Relaxed surfaces of Bi6Ti4O17 (P1)

Miller indices refer to the conventional cell with roughly a = 25.0 Å, b = 5.5 Å, c = 5.5 Å, alpha = 90.6°, beta = 96.1°, gamma = 96.2°. A slab's termination, or an adsorbate's site, needn't be the most stable one. Unless it was free, the lattice is the bulk crystal's, which may come from another functional.

A (100) slab (12 Bi, 34 O and 8 Ti atoms), relaxed in r2SCAN with the first 30 atoms held:
54
Lattice="5.4318 0 0 -0.0665 5.4634 0 0 0 37.6913" pbc="T T F"
O 2.399 2.107 11.685
O 2.878 4.833 11.681
Ti 1.357 0.385 11.811
Ti 4.023 3.113 11.818
O 4.335 3.151 13.546
O 1.014 0.445 13.553
Bi 4.248 0.022 14.571
Bi 1.233 2.71 14.58
O 5.354 1.527 15.85
O 2.655 1.528 15.858
O 0 4.225 15.858
O 2.732 4.252 15.877
Bi 3.977 2.815 17.044
Bi 1.511 5.437 17.226
O 3.656 0.343 18.334
O 1.566 3.304 18.35
O 0.814 0.783 19.915
Ti 4.36 0.784 19.911
O 4.541 2.648 19.911
Ti 0.982 2.672 19.91
O 3.649 0.344 21.494
O 1.569 3.314 21.474
Bi 1.518 5.43 22.572
Bi 3.976 2.813 22.774
O 2.729 4.252 23.943
O 2.656 1.53 23.965
O 5.351 1.528 23.975
O -0.004 4.222 23.966
Bi 4.245 0.028 25.24
Bi 1.236 2.718 25.229
O 2.571 1.951 7.361
O 2.723 4.684 7.435
Ti 1.452 0.368 7.764
Ti 3.919 3.09 7.771
O -0.035 4.575 7.933
O 5.318 1.838 7.978
O 1.7 0.59 9.576
O 3.633 3.279 9.571
Bi 4.145 0.166 9.703
Bi 1.222 2.898 9.737
O 5.246 1.717 11.182
O 0.048 4.456 11.181
O 1.02 0.436 26.277
O 4.316 3.138 26.286
Ti 1.324 0.362 28.021
Ti 4.047 3.09 28.016
O 2.29 2.235 28.097
O 2.991 4.969 28.097
O 5.151 1.629 28.57
O 0.146 4.371 28.568
Bi 3.932 0.076 30.001
Bi 1.42 2.796 30.002
O 1.82 0.657 30.185
O 3.511 3.39 30.194

A (100) slab (12 Bi, 34 O and 8 Ti atoms), relaxed in r2SCAN with the first 30 atoms held:
54
Lattice="5.4318 0 0 -0.0665 5.4634 0 0 0 37.732" pbc="T T F"
Bi 4.248 0.022 12.378
Bi 1.233 2.71 12.387
O 2.655 1.528 13.665
O 5.354 1.527 13.657
O 0 4.225 13.665
O 2.732 4.252 13.684
Bi 3.977 2.815 14.852
Bi 1.511 5.437 15.033
O 3.656 0.343 16.141
O 1.566 3.304 16.157
O 0.814 0.783 17.722
Ti 4.36 0.784 17.718
O 4.541 2.648 17.718
Ti 0.982 2.672 17.717
O 3.649 0.344 19.301
O 1.569 3.314 19.281
Bi 1.518 5.43 20.379
Bi 3.976 2.813 20.581
O 2.729 4.252 21.75
O 2.656 1.53 21.772
O 5.351 1.528 21.782
O -0.004 4.222 21.773
Bi 4.245 0.028 23.047
Bi 1.236 2.718 23.036
O 1.015 0.438 24.084
O 4.321 3.146 24.092
Ti 1.343 0.382 25.823
Ti 4.02 3.111 25.815
O 2.455 2.035 25.986
O 2.814 4.762 25.99
O 1.828 0.655 7.43
O 3.518 3.388 7.422
Bi 3.939 0.074 7.615
Bi 1.428 2.793 7.614
O 5.158 1.626 9.045
O 0.154 4.367 9.048
O 2.298 2.231 9.518
O 2.997 4.965 9.518
Ti 1.332 0.36 9.595
Ti 4.054 3.088 9.6
O 1.026 0.438 11.339
O 4.324 3.139 11.331
O 5.269 1.724 26.452
O 0.014 4.464 26.455
Bi 4.133 0.155 27.941
Bi 1.223 2.887 27.905
O 1.687 0.587 28.078
O 3.636 3.276 28.082
O 5.33 1.852 29.669
O 5.374 4.589 29.714
Ti 1.444 0.369 29.887
Ti 3.918 3.09 29.879
O 2.705 4.673 30.213
O 2.579 1.94 30.291

A (01-1) slab (36 Bi, 102 O and 24 Ti atoms), relaxed in r2SCAN with the first 62 atoms held:
162
Lattice="7.6574 0 0 -3.8258 24.6437 0 0 0 26.35" pbc="T T F"
O -2.723 21.882 11.025
O 4.918 7.664 11.249
O 1.068 11.509 11.216
O -0.667 13.652 11.225
O 3.146 5.502 11.322
O -0.64 9.316 11.303
O 0.998 3.6 11.413
O 4.835 15.519 11.403
Ti 1.188 5.338 11.686
Ti 5.011 5.331 11.685
O -0.67 5.924 11.715
O 1.595 7.658 11.735
Ti 1.159 9.588 11.696
Ti 5.002 9.581 11.706
O 3.193 9.897 11.724
Ti 1.188 13.785 11.679
Ti 5.032 13.777 11.689
O 2.927 1.287 11.818
O 5.463 11.515 11.761
O 3.177 13.201 11.776
O -0.901 17.824 11.816
Bi 4.768 0.096 11.86
O 6.79 1.288 11.909
O 5.247 3.607 11.874
O 1.435 15.512 11.876
O 2.969 17.824 11.907
Bi 0.944 19.011 11.857
Bi -2.765 19.192 12.136
Bi -2.765 24.538 12.148
O 1.22 21.877 12.378
O -1.045 20.3 13.361
O -1.049 23.459 13.356
O 1.492 5.505 13.543
O 4.927 5.919 13.532
O 5.336 9.316 13.496
O 1.086 9.879 13.49
O 1.041 13.204 13.518
O 5.42 13.647 13.533
Ti -0.237 21.876 13.555
O 4.814 1.297 13.742
O 0.989 17.815 13.742
O 3.409 20.316 13.67
Ti 2.549 21.876 13.697
O 3.418 23.44 13.667
O 1.069 1.264 13.838
Bi 6.586 2.551 13.847
Bi -0.925 7.367 13.819
Bi 2.89 7.364 13.8
Bi -0.92 11.748 13.803
Bi 2.912 11.747 13.811
Bi 2.752 16.545 13.848
O -2.754 17.842 13.837
Bi 2.969 2.562 14.004
Bi -0.859 16.537 14.007
O 1.083 21.88 14.901
O 1.067 7.663 15.125
O 4.874 11.508 15.092
O 3.139 13.65 15.101
O -0.705 5.5 15.197
O 3.166 9.315 15.178
O 4.803 3.599 15.288
O 0.983 15.518 15.278
O 3.185 9.598 7.343
O -0.665 5.503 7.534
O -0.634 9.569 7.508
O 3.188 13.629 7.492
O 2.961 5.679 7.838
Ti 5.018 9.307 7.836
Ti 1.253 9.862 7.834
O 6.669 1.344 7.92
O -0.86 13.427 7.875
O 2.851 17.767 7.915
Bi 0.75 0.191 8.011
Ti 1.116 5.135 8.038
Ti 5.054 5.241 7.975
Ti 1.276 13.88 7.974
Ti 4.961 13.983 8.039
Bi 4.591 18.914 8.012
O 2.927 1.133 8.08
O 4.826 3.578 8.108
O 5.039 7.576 8.115
O 1.26 11.597 8.123
O 0.998 15.537 8.087
O -0.894 17.971 8.077
Bi 4.786 0.043 8.199
Bi 0.968 19.055 8.194
O 1.147 3.437 8.407
O 4.991 15.681 8.409
O -2.312 21.884 8.489
O 3.052 20.304 9.155
O 3.047 23.454 9.153
O 1.45 9.232 9.513
O 5 9.953 9.52
Ti 3.814 21.878 9.525
O 1.052 5.952 9.711
O 4.842 13.164 9.711
Bi 2.806 2.532 9.756
O 5.337 5.562 9.769
Bi 2.991 7.246 9.846
Bi -0.847 11.851 9.842
O 1.636 13.612 9.769
Bi -1.009 16.569 9.756
O -0.172 20.377 9.807
O -0.164 23.379 9.811
O 0.953 1.134 9.87
O 4.95 1.196 9.944
Bi 6.806 2.567 9.95
Bi -0.919 7.389 9.905
Bi 2.92 11.757 9.92
O 1.129 17.912 9.943
O 4.791 17.978 9.874
Ti -1.103 21.878 9.907
Bi 2.991 16.537 9.965
Ti 1.095 5.446 15.648
Ti 5.001 5.354 15.569
Ti 1.131 9.596 15.61
Ti 4.936 9.567 15.577
Ti 4.929 13.693 15.614
Ti 1.189 13.765 15.58
Bi 0.842 0.02 15.704
O 6.772 1.372 15.735
O 3.149 6.031 15.677
O 5.454 7.629 15.713
O -0.67 10.041 15.671
O 2.948 17.724 15.743
Bi 4.685 19.067 15.712
O 1.665 11.539 15.76
O -0.659 13.054 15.781
O -2.316 15.498 15.839
O 2.847 1.31 15.885
O 1.469 3.644 15.89
O -0.96 17.81 15.88
Bi 0.965 19.33 16.277
O -2.595 21.878 16.337
Bi 0.961 24.405 16.292
O 2.819 20.295 17.101
O 2.821 23.454 17.089
O 5.412 5.382 17.336
O 1.689 13.82 17.319
O 1.051 5.948 17.402
O 1.432 9.455 17.386
O 4.911 9.585 17.373
O 4.818 13.251 17.355
Bi 2.531 2.632 17.479
Bi 6.554 2.587 17.461
Bi 2.657 7.479 17.507
Bi -1.241 11.624 17.502
Bi -1.273 16.472 17.467
Bi 2.737 16.515 17.474
Ti 3.602 21.871 17.492
O -0.437 20.337 17.562
O -0.43 23.401 17.58
Ti -1.331 21.869 17.735
O 4.933 1.341 17.797
O 0.799 1.478 17.772
O 4.655 17.634 17.756
O 1.096 17.75 17.787
Bi 5.988 7.374 17.925
Bi 2.275 11.804 17.881
O 0.431 11.857 18.772
O -2.815 21.866 18.836
O 4.218 7.24 18.957
